Relaxed surfaces of TeFRb3 (Pm-3m)

Miller indices refer to the conventional cell with roughly a = 5.5 Å. A slab's termination, or an adsorbate's site, needn't be the most stable one. Unless it was free, the lattice is the bulk crystal's, which may come from another functional.

A (110) slab (4 F, 12 Rb and 4 Te atoms), relaxed in r2SCAN+rVV10:
20
Lattice="5.4692 0 0 0 7.7346 0 0 0 31.3693" pbc="T T F"
Rb 2.735 5.303 8.29
F 2.735 7.558 9.765
Rb 0 0.215 9.928
Te 0 4.018 10.02
Rb 2.735 2.025 11.626
Rb 2.735 5.94 11.965
Te 0 0.08 13.746
F 2.735 3.863 13.734
Rb 0 3.9 13.771
Rb 2.735 1.909 15.625
Rb 2.735 5.776 15.744
Rb 0 0.032 17.598
Te 0 3.948 17.623
F 2.735 7.73 17.635
Rb 2.735 2.073 19.405
Rb 2.735 5.892 19.744
Te 0 0.15 21.349
Rb 0 4.082 21.442
F 2.735 3.691 21.604
Rb 2.735 1.435 23.079

A (100) slab (6 F, 18 Rb and 6 Te atoms), relaxed in r2SCAN+rVV10:
30
Lattice="5.4692 0 0 0 10.9384 0 0 0 32.3076" pbc="T T F"
F 2.735 2.908 7.956
Rb 0 2.293 8.174
Rb 2.735 5.448 8.297
Te 0 5.44 10.565
Rb 2.735 8.565 10.591
Rb 2.735 2.496 10.685
Te 0 0.024 10.931
Rb 2.735 5.489 13.293
F 2.735 8.231 13.321
F 2.735 2.763 13.445
Rb 0 8.188 13.386
Rb 0 2.771 13.461
Rb 2.735 0.029 13.578
Te 0 5.498 16.074
Rb 2.735 8.232 16.115
Te 0 0.029 16.234
Rb 2.735 2.763 16.192
Rb 2.735 5.499 18.73
Rb 0 8.24 18.847
Rb 0 2.719 18.922
F 2.735 8.232 18.863
Rb 2.735 0.019 19.015
F 2.735 2.761 18.987
Te 0 5.493 21.376
Rb 2.735 7.965 21.622
Rb 2.735 3.095 21.717
Te 0 10.909 21.742
Rb 2.735 10.917 24.011
Rb 0 7.762 24.134
F 2.735 8.377 24.352

A (211) slab (6 F, 18 Rb and 6 Te atoms), relaxed in r2SCAN+rVV10:
30
Lattice="7.7346 0 0 0 9.4729 0 0 0 29.2968" pbc="T T F"
Rb 1.49 0.264 8.065
Rb 4.189 2.866 9.164
Te 0.097 3.254 9.247
F 0.125 7.931 9.174
Rb 5.914 6.41 10.068
Rb 1.841 6.273 10.303
F 3.96 4.71 11.143
Te 3.754 9.407 11.249
Rb 7.535 0.064 11.296
Rb 1.989 3.123 12.421
Rb 5.865 3.258 12.496
Rb 3.902 6.315 13.454
F 7.726 1.612 13.59
Te 7.724 6.332 13.563
Rb 1.893 9.436 14.616
Rb 5.761 0.037 14.681
Te 3.857 3.141 15.734
F 3.859 7.861 15.707
Rb 0.035 3.158 15.842
Rb 1.998 6.215 16.801
Rb 5.856 6.35 16.876
Te 7.622 0.066 18.047
Rb 3.667 9.409 18
F 0.093 4.763 18.154
Rb 5.708 3.2 18.993
Rb 2.046 3.063 19.229
Te 3.965 6.219 20.05
F 3.992 1.542 20.122
Rb 0.322 6.607 20.133
Rb 5.357 9.209 21.232

A (221) slab (12 F, 36 Rb and 12 Te atoms), relaxed in r2SCAN+rVV10 with the first 26 atoms held:
60
Lattice="12.2295 0 0 -4.8918 14.6754 0 0 0 26.8384" pbc="T T F"
Rb 6.115 0 11.596
F -1.223 3.669 11.596
Rb 4.892 3.669 11.596
Rb 3.669 7.338 11.596
F -3.669 11.007 11.596
Rb 2.446 11.007 11.596
Te 2.446 0.815 12.508
Rb 1.223 4.484 12.508
Te 0 8.153 12.508
Rb -1.223 11.822 12.508
Rb 11.007 1.631 13.419
F 3.669 5.299 13.419
Rb 9.784 5.299 13.419
Rb 8.561 8.968 13.419
F 1.223 12.637 13.419
Rb 7.338 12.637 13.419
Te 7.338 2.446 14.331
Rb 6.115 6.115 14.331
Te 4.892 9.784 14.331
Rb 3.669 13.452 14.331
Rb 3.669 3.261 15.242
Rb 2.446 6.93 15.242
F 8.561 6.93 15.242
Rb 1.223 10.599 15.242
Rb 0 14.268 15.242
F 6.115 14.268 15.242
F 1.46 0.439 8.121
Rb 5.715 4.728 8.194
Rb 3.378 12.184 8.171
Rb 3.921 0.991 8.538
Rb 1.572 8.579 8.683
Te -0.04 11.998 9.042
Te 2.32 5.032 9.06
F 6.092 2.382 9.589
F 3.705 9.777 9.567
Rb 0.211 2.007 9.683
Rb -3.615 13.153 9.723
Rb -1.125 5.742 9.929
Rb -2.337 9.383 9.912
Te 7.515 6.574 10.681
Rb 8.5 2.7 10.766
Rb 6.042 10.143 10.78
Te 4.972 13.858 10.813
Te -0.052 4.046 16.044
Rb 1.336 0.436 16.053
Rb -1.108 7.632 16.082
Te -2.629 11.332 16.139
Rb 7.233 8.53 16.917
Rb 6.018 12.18 16.918
Rb 9.68 1.279 17.106
Rb 8.41 4.73 17.17
F 3.487 1.509 17.252
F 0.947 8.859 17.264
Te 4.928 5.895 17.778
Te 2.6 12.876 17.798
Rb 3.387 9.17 18.138
Rb 6.044 1.705 18.319
Rb 2.353 3.639 18.637
F 8.352 2.722 18.72
Rb -0.202 10.945 18.676

A (221) slab (12 F, 36 Rb and 12 Te atoms), relaxed in r2SCAN+rVV10 with the first 24 atoms held:
60
Lattice="7.7346 0 0 0 23.2039 0 0 0 26.8384" pbc="T T F"
Rb 0 9.024 11.596
Te 3.867 9.024 11.596
Te 0 20.626 11.596
Rb 3.867 20.626 11.596
F 3.867 0 12.508
Rb 1.934 5.801 12.508
Rb 5.801 5.801 12.508
F 0 11.602 12.508
Rb 1.934 17.403 12.508
Rb 5.801 17.403 12.508
Te 0 2.578 13.419
Rb 3.867 2.578 13.419
Rb 0 14.18 13.419
Te 3.867 14.18 13.419
F 3.867 5.156 14.331
Rb 1.934 10.957 14.331
Rb 5.801 10.957 14.331
F 0 16.758 14.331
Rb 1.934 22.559 14.331
Rb 5.801 22.559 14.331
Te 0 7.735 15.242
Rb 3.867 7.735 15.242
Rb 0 19.337 15.242
Te 3.867 19.337 15.242
Rb 0 22.418 7.373
Te 3.867 21.585 8.027
F 0 1.244 8.928
Rb 2.116 7.063 8.968
Rb 5.618 7.063 8.968
F 3.867 12.889 9.019
Rb 1.845 18.796 8.98
Rb 5.89 18.796 8.98
Rb 3.867 15.442 9.433
Rb 0 3.63 9.832
Te 3.867 4.192 9.844
Te 0 15.609 9.887
F 0 6.587 10.403
Rb 2.024 0.517 10.466
Rb 5.711 0.517 10.466
Rb 1.957 12.517 10.641
Rb 5.778 12.517 10.641
F 3.867 18.005 10.559
Rb 1.91 4.241 16.198
Rb 5.824 4.241 16.198
F 0 21.958 16.28
F 3.867 10.172 16.435
Rb 1.843 16.241 16.373
Rb 5.891 16.241 16.373
Te 3.867 1.149 16.952
Te 0 12.567 16.994
Rb 3.867 13.128 17.006
Rb 0 1.316 17.406
F 0 3.869 17.82
Rb 1.751 9.695 17.87
Rb 5.984 9.695 17.87
F 3.867 15.514 17.91
Rb 2.023 21.166 17.858
Rb 5.712 21.166 17.858
Te 0 18.378 18.812
Rb 3.867 17.544 19.465

A (110) slab (6 F, 18 Rb and 6 Te atoms), relaxed in r2SCAN+rVV10 with the first 8 atoms held:
30
Lattice="5.4692 0 0 0 7.7346 0 0 0 39.1039" pbc="T T F"
Rb 0 0 17.618
F 2.735 0 17.618
Te 0 3.867 17.618
Rb 2.735 1.934 19.552
Rb 2.735 5.801 19.552
Te 0 0 21.486
Rb 0 3.867 21.486
F 2.735 3.867 21.486
Rb 2.735 5.258 8.289
F 2.735 7.517 9.763
Rb 0 0.173 9.935
Te 0 3.974 10.03
Rb 2.735 1.984 11.638
Rb 2.735 5.902 11.954
F 2.735 3.838 13.73
Te 0 0.039 13.753
Rb 0 3.854 13.776
Rb 2.735 1.912 15.651
Rb 2.735 5.772 15.706
Rb 2.735 1.904 23.398
Rb 2.735 5.78 23.453
Rb 0 7.722 25.328
Te 0 3.906 25.351
F 2.735 7.706 25.374
Rb 2.735 2.034 27.15
Rb 2.735 5.852 27.466
Te 0 0.107 29.074
Rb 0 4.04 29.169
F 2.735 3.649 29.341
Rb 2.735 1.39 30.815
